Relaxed point defects in ScHfSb (I4/mmm)

Each is one defect in a periodic cell, named by the atoms that it adds and removes. Nearby atoms may have rearranged, and its site needn't be the most stable one. Unless it was free, the lattice is the bulk crystal's, which may come from another functional.

One Sc vacancy (Hf18Sb18Sc17), relaxed in r2SCAN:
53
Lattice="6.2294 6.2294 7.8952 6.2294 -6.2294 7.8952 24.9177 0 15.7904" pbc="T T T"
Sc 4.169 0 5.175
Sb 6.229 -2.084 5.692
Sb 6.229 2.084 5.692
Hf 8.309 -2.074 7.894
Hf 10.371 0 7.878
Hf 8.309 2.074 7.894
Sb 10.389 -2.07 10.096
Sb 10.389 2.07 10.096
Sc 12.459 -4.154 10.639
Sc 12.459 0 10.62
Sc 16.613 0 10.639
Sc 12.459 4.154 10.639
Sc 10.381 -2.078 13.063
Sc 14.537 -2.078 13.063
Sc 10.381 2.078 13.063
Sc 14.537 2.078 13.063
Sb 16.624 -4.165 13.579
Sb 12.459 0 13.589
Sb 16.604 0 13.587
Sb 20.773 0 13.587
Sb 16.624 4.165 13.579
Hf 18.688 -4.141 15.774
Hf 16.614 -2.08 15.789
Hf 20.763 -2.08 15.789
Hf 14.539 0 15.8
Hf 18.688 0 15.796
Hf 22.838 0 15.8
Hf 16.614 2.08 15.789
Hf 20.763 2.08 15.789
Hf 18.688 4.141 15.774
Sb 20.758 -4.16 17.991
Sb 16.608 0 18.004
Sb 20.768 0 18.004
Sb 24.918 0 18.021
Sb 20.758 4.16 17.991
Sc 22.834 -2.084 18.524
Sc 27.002 -2.084 18.524
Sc 22.834 2.084 18.524
Sc 27.002 2.084 18.524
Sc 24.918 -4.169 20.965
Sc 20.749 0 20.965
Sc 24.918 4.169 20.965
Sb 26.982 -2.064 21.474
Sb 26.982 2.064 21.474
Hf 31.147 -4.149 23.695
Hf 29.068 -2.074 23.685
Hf 27.006 0 23.669
Hf 31.147 0 23.691
Hf 29.068 2.074 23.685
Hf 31.147 4.149 23.695
Sb 31.147 -2.08 25.899
Sb 31.147 2.08 25.899
Sc 33.223 0 26.43

One Hf vacancy (Hf17Sb18Sc18), relaxed in r2SCAN:
53
Lattice="6.2294 6.2294 7.8952 6.2294 -6.2294 7.8952 24.9177 0 15.7904" pbc="T T T"
Sc 4.185 -0.023 5.146
Sb 6.229 -2.09 5.611
Sb 6.229 2.076 5.676
Hf 8.098 -2.421 7.895
Hf 6.229 -0.077 7.895
Hf 10.21 -0.042 7.895
Hf 8.229 2.076 7.895
Hf 6.229 4.23 7.895
Sb 10.345 -2.084 10.075
Sb 10.345 2.076 10.05
Sc 12.459 -4.153 10.601
Sc 12.459 0.006 10.574
Sc 16.644 -0.023 10.644
Sc 12.459 4.147 10.574
Sc 10.415 -2.054 13.042
Sc 14.503 -2.054 13.042
Sc 10.396 2.076 12.993
Sc 14.521 2.076 12.993
Sb 12.459 0.013 13.506
Sb 16.574 -4.153 13.635
Sb 16.575 0.007 13.61
Sb 20.802 0.007 13.61
Sb 16.575 4.145 13.61
Hf 18.688 -4.153 15.79
Hf 16.44 -2.035 15.79
Hf 20.937 -2.035 15.79
Hf 18.688 -0.129 15.79
Hf 14.328 0.344 15.79
Hf 23.049 0.344 15.79
Hf 16.693 2.076 15.79
Hf 20.683 2.076 15.79
Hf 18.688 4.281 15.79
Sb 20.802 -4.153 17.945
Sb 16.575 0.007 17.97
Sb 20.802 0.007 17.97
Sb 20.802 4.145 17.97
Sb 24.918 0.013 18.074
Sc 22.873 -2.054 18.539
Sc 26.962 -2.054 18.539
Sc 22.855 2.076 18.588
Sc 26.98 2.076 18.588
Sc 20.732 -0.023 20.937
Sc 24.918 -4.153 20.98
Sc 24.918 0.006 21.007
Sc 24.918 4.147 21.007
Sb 27.031 -2.084 21.506
Sb 27.032 2.076 21.53
Hf 29.278 -2.421 23.686
Hf 27.166 -0.042 23.686
Hf 29.147 2.076 23.686
Sb 31.147 2.076 25.905
Sb 31.147 -2.09 25.969
Sc 33.191 -0.023 26.434

One Sb vacancy (Hf18Sb17Sc18, net moment 2.8 μB), relaxed in r2SCAN:
53
Lattice="6.2294 6.2294 7.8952 6.2294 -6.2294 7.8952 24.9177 0 15.7904" pbc="T T T"
Sc 4.143 0 5.158
Sb 6.229 -2.078 5.693
Sb 6.229 2.078 5.693
Hf 8.302 -2.086 7.896
Hf 10.377 0 7.89
Hf 8.302 2.086 7.896
Sb 10.385 -2.074 10.103
Sb 10.385 2.074 10.103
Sc 12.459 -4.162 10.634
Sc 12.459 0 10.635
Sc 16.621 0 10.634
Sc 12.459 4.162 10.634
Sc 10.383 -2.076 13.059
Sc 14.535 -2.076 13.059
Sc 10.383 2.076 13.059
Sc 14.535 2.076 13.059
Sb 16.616 -4.158 13.579
Sb 12.459 0 13.607
Sb 16.61 0 13.588
Sb 20.766 0 13.588
Sb 16.616 4.158 13.579
Hf 18.688 -4.148 15.785
Hf 16.603 -2.072 15.791
Hf 20.774 -2.072 15.791
Hf 14.524 0 15.818
Hf 18.688 0 15.795
Hf 22.852 0 15.818
Hf 16.603 2.072 15.791
Hf 20.774 2.072 15.791
Hf 18.688 4.148 15.785
Sb 20.762 -4.156 17.998
Sb 16.602 0 18.008
Sb 20.774 0 18.008
Sb 20.762 4.156 17.998
Sc 22.846 -2.072 18.501
Sc 26.99 -2.072 18.501
Sc 22.846 2.072 18.501
Sc 26.99 2.072 18.501
Sc 24.918 -4.143 20.949
Sc 20.774 0 20.949
Sc 24.918 0 20.86
Sc 24.918 4.143 20.949
Sb 26.99 -2.072 21.474
Sb 26.99 2.072 21.474
Hf 31.147 -4.164 23.713
Hf 29.075 -2.086 23.686
Hf 27 0 23.68
Hf 31.147 0 23.69
Hf 29.075 2.086 23.686
Hf 31.147 4.164 23.713
Sb 31.147 -2.086 25.903
Sb 31.147 2.086 25.903
Sc 33.214 0 26.425
